Relaxed structures: Pm-3m TbHg(110) on Fm-3m MgO(100)

4 cells of TbHg(110) on 9 of MgO(100), with [1-1-2] along [011]; the film is strained by +4.0% and −1.9% in the plane and −0.5% along its normal. The learned potential PET-MAD placed the film on the substrate, for up to three pairs of terminations. DFT then relaxed up to 6 Å on each side of the interface, with the rest of the substrate held and the rest of the film rigid, and the same atoms of each slab alone.

The interface (20 Hg, 81 Mg, 81 O and 20 Tb atoms), relaxed in r2SCAN+rVV10:
202
Lattice="-8.8772 0 0 -2.9591 -8.8772 0 0 0 43.2" pbc="T T F"
O -10.359 -7.398 6.606
O -7.4 -7.398 6.606
O -4.441 -7.398 6.606
Mg -8.88 -5.918 6.622
Mg -5.921 -5.918 6.622
Mg -2.962 -5.918 6.622
O -7.4 -4.439 6.606
O -4.441 -4.439 6.606
O -1.482 -4.439 6.606
Mg -8.88 -2.959 6.622
Mg -5.921 -2.959 6.622
Mg -2.962 -2.959 6.622
O -7.4 -1.48 6.606
O -4.441 -1.48 6.606
O -1.482 -1.48 6.606
Mg -5.921 0 6.622
Mg -2.962 0 6.622
Mg -0.003 0 6.622
Mg -10.359 -7.398 8.71
Mg -7.4 -7.398 8.71
Mg -4.441 -7.398 8.71
O -8.88 -5.919 8.729
O -5.921 -5.919 8.729
O -2.962 -5.919 8.729
Mg -7.4 -4.439 8.71
Mg -4.441 -4.439 8.71
Mg -1.482 -4.439 8.71
O -8.88 -2.96 8.729
O -5.921 -2.96 8.729
O -2.962 -2.96 8.729
Mg -7.4 -1.48 8.71
Mg -4.441 -1.48 8.71
Mg -1.482 -1.48 8.71
O -5.921 -0.001 8.729
O -2.962 -0.001 8.729
O -0.003 -0.001 8.729
O -10.358 -7.398 10.822
O -7.4 -7.398 10.822
O -4.44 -7.398 10.822
Mg -8.879 -5.918 10.805
Mg -5.92 -5.918 10.805
Mg -2.961 -5.918 10.805
O -7.4 -4.439 10.822
O -4.44 -4.439 10.822
O -1.481 -4.439 10.822
Mg -8.879 -2.959 10.805
Mg -5.92 -2.959 10.805
Mg -2.961 -2.959 10.805
O -7.4 -1.48 10.822
O -4.44 -1.48 10.822
O -1.481 -1.48 10.822
Mg -5.92 0 10.805
Mg -2.961 0 10.805
Mg -0.002 0 10.805
Mg -10.357 -7.398 12.905
Mg -7.398 -7.398 12.905
Mg -4.439 -7.398 12.905
O -8.877 -5.918 12.905
O -5.918 -5.918 12.905
O -2.959 -5.918 12.905
Mg -7.398 -4.439 12.905
Mg -4.439 -4.439 12.905
Mg -1.48 -4.439 12.905
O -8.877 -2.959 12.905
O -5.918 -2.959 12.905
O -2.959 -2.959 12.905
Mg -7.398 -1.48 12.905
Mg -4.439 -1.48 12.905
Mg -1.48 -1.48 12.905
O -5.918 0 12.905
O -2.959 0 12.905
O 0 0 12.905
O -10.357 -7.398 14.997
O -7.398 -7.398 14.997
O -4.439 -7.398 14.997
Mg -8.877 -5.918 14.997
Mg -5.918 -5.918 14.997
Mg -2.959 -5.918 14.997
O -7.398 -4.439 14.997
O -4.439 -4.439 14.997
O -1.48 -4.439 14.997
Mg -8.877 -2.959 14.997
Mg -5.918 -2.959 14.997
Mg -2.959 -2.959 14.997
O -7.398 -1.48 14.997
O -4.439 -1.48 14.997
O -1.48 -1.48 14.997
Mg -5.918 0 14.997
Mg -2.959 0 14.997
Mg 0 0 14.997
Mg -10.357 -7.398 17.089
Mg -7.398 -7.398 17.089
Mg -4.439 -7.398 17.089
O -8.877 -5.918 17.089
O -5.918 -5.918 17.089
O -2.959 -5.918 17.089
Mg -7.398 -4.439 17.089
Mg -4.439 -4.439 17.089
Mg -1.48 -4.439 17.089
O -8.877 -2.959 17.089
O -5.918 -2.959 17.089
O -2.959 -2.959 17.089
Mg -7.398 -1.48 17.089
Mg -4.439 -1.48 17.089
Mg -1.48 -1.48 17.089
O -5.918 0 17.089
O -2.959 0 17.089
O 0 0 17.089
O -10.356 -7.398 19.193
O -7.397 -7.398 19.194
O -4.438 -7.398 19.185
Mg -8.874 -5.918 19.188
Mg -5.92 -5.914 19.187
Mg -2.959 -5.918 19.177
O -7.393 -4.437 19.197
O -4.436 -4.438 19.191
O -1.485 -4.44 19.189
Mg -8.876 -2.961 19.186
Mg -5.918 -2.958 19.187
Mg -2.958 -2.959 19.183
O -7.4 -1.481 19.197
O -4.431 -1.478 19.189
O -1.481 -1.481 19.191
Mg -8.874 -0.005 19.187
Mg -5.919 0 19.188
Mg -2.958 0 19.177
Mg -4.437 -7.397 21.239
O -5.91 -8.875 21.3
O -2.975 -8.862 21.299
Mg -10.36 -7.402 21.288
Mg -7.392 -7.393 21.288
O -8.891 -5.899 21.293
O -5.899 -5.934 21.299
O -2.963 -5.92 21.301
Mg -7.394 -4.434 21.299
Mg -4.44 -4.433 21.287
Mg -1.484 -4.441 21.257
O -8.896 -2.984 21.291
O -2.958 -2.959 21.323
O -5.897 -2.934 21.292
Mg -7.398 -1.485 21.3
Mg -4.431 -1.477 21.258
Mg -1.475 -1.486 21.287
O -5.902 -0.02 21.293
O -10.377 -7.381 23.317
O -7.373 -7.415 23.318
O -4.426 -4.431 23.296
O -1.488 -1.487 23.296
Mg -5.889 -8.866 23.376
Mg -8.933 -8.822 23.405
Mg -8.817 -5.974 23.406
Mg -2.982 -5.928 23.378
O -7.416 -4.404 23.369
Mg -5.904 -2.982 23.405
Mg -8.886 -2.938 23.406
O -7.375 -1.515 23.373
Mg -5.963 -5.854 23.477
Mg -2.957 -2.958 23.52
Mg -8.829 -0.064 23.477
O -10.353 -4.511 23.736
O -4.438 -1.405 23.733
O -4.436 -7.397 23.763
Tb -4.434 -7.392 26.112
Tb -10.337 -4.892 26.083
Tb -4.447 -1.013 26.08
Hg -4.51 -4.185 26.333
Hg -1.401 -1.72 26.336
Hg -10.31 -8.481 26.359
Hg -7.425 -6.28 26.362
Tb -7.392 -2.938 26.494
Hg -5.952 -8.523 28.653
Hg -2.909 -6.252 28.651
Tb -8.868 -7.386 28.773
Hg -8.899 -4.165 28.819
Tb -2.951 -2.946 28.819
Hg -5.876 -1.733 28.82
Tb -5.899 -5.217 28.852
Tb -8.879 -0.674 28.853
Hg -10.351 -8.493 31.352
Tb -4.433 -7.383 31.352
Hg -7.392 -6.274 31.352
Tb -10.351 -5.164 31.352
Hg -4.433 -4.054 31.352
Tb -7.392 -2.945 31.352
Hg -1.473 -1.835 31.352
Tb -4.432 -0.725 31.352
Tb -8.864 -7.388 33.947
Tb -5.904 -5.168 33.947
Tb -2.945 -2.949 33.947
Tb -8.864 -0.73 33.947
Hg -5.908 -8.499 33.958
Hg -2.949 -6.28 33.958
Hg -8.867 -4.061 33.958
Hg -5.908 -1.841 33.958
Tb -4.427 -7.397 36.498
Tb -10.345 -5.177 36.498
Tb -7.386 -2.958 36.498
Tb -4.427 -0.739 36.498
Hg -10.344 -8.498 36.554
Hg -7.385 -6.279 36.554
Hg -4.426 -4.06 36.554
Hg -1.467 -1.84 36.554

The strained slab of Pm-3m TbHg(110) alone (20 Hg and 20 Tb atoms), relaxed in r2SCAN+rVV10:
40
Lattice="-8.8772 0 0 -2.9591 -8.8772 0 0 0 24" pbc="T T F"
Hg -10.343 -8.499 6.942
Tb -4.425 -7.39 6.935
Hg -7.384 -6.279 6.942
Tb -10.343 -5.171 6.935
Hg -4.425 -4.06 6.942
Tb -7.384 -2.952 6.935
Hg -1.466 -1.841 6.942
Tb -4.425 -0.733 6.935
Hg -5.905 -8.498 9.392
Tb -8.864 -7.389 9.446
Hg -2.946 -6.279 9.392
Tb -5.905 -5.169 9.446
Hg -8.864 -4.06 9.392
Tb -2.946 -2.95 9.446
Hg -5.905 -1.84 9.392
Tb -8.864 -0.731 9.446
Hg -10.346 -8.497 11.999
Tb -4.428 -7.387 11.999
Hg -7.387 -6.278 11.999
Tb -10.346 -5.168 11.999
Hg -4.428 -4.058 11.999
Tb -7.387 -2.949 11.999
Hg -1.468 -1.839 11.999
Tb -4.428 -0.729 11.999
Hg -5.903 -8.503 14.605
Tb -8.859 -7.392 14.594
Hg -2.944 -6.284 14.605
Tb -5.9 -5.172 14.594
Hg -8.862 -4.064 14.605
Tb -2.941 -2.953 14.594
Hg -5.903 -1.845 14.605
Tb -8.859 -0.734 14.594
Tb -4.422 -7.401 17.145
Tb -10.341 -5.181 17.145
Tb -7.381 -2.962 17.145
Tb -4.422 -0.743 17.145
Hg -10.339 -8.502 17.202
Hg -7.38 -6.283 17.202
Hg -4.421 -4.064 17.202
Hg -1.462 -1.844 17.202
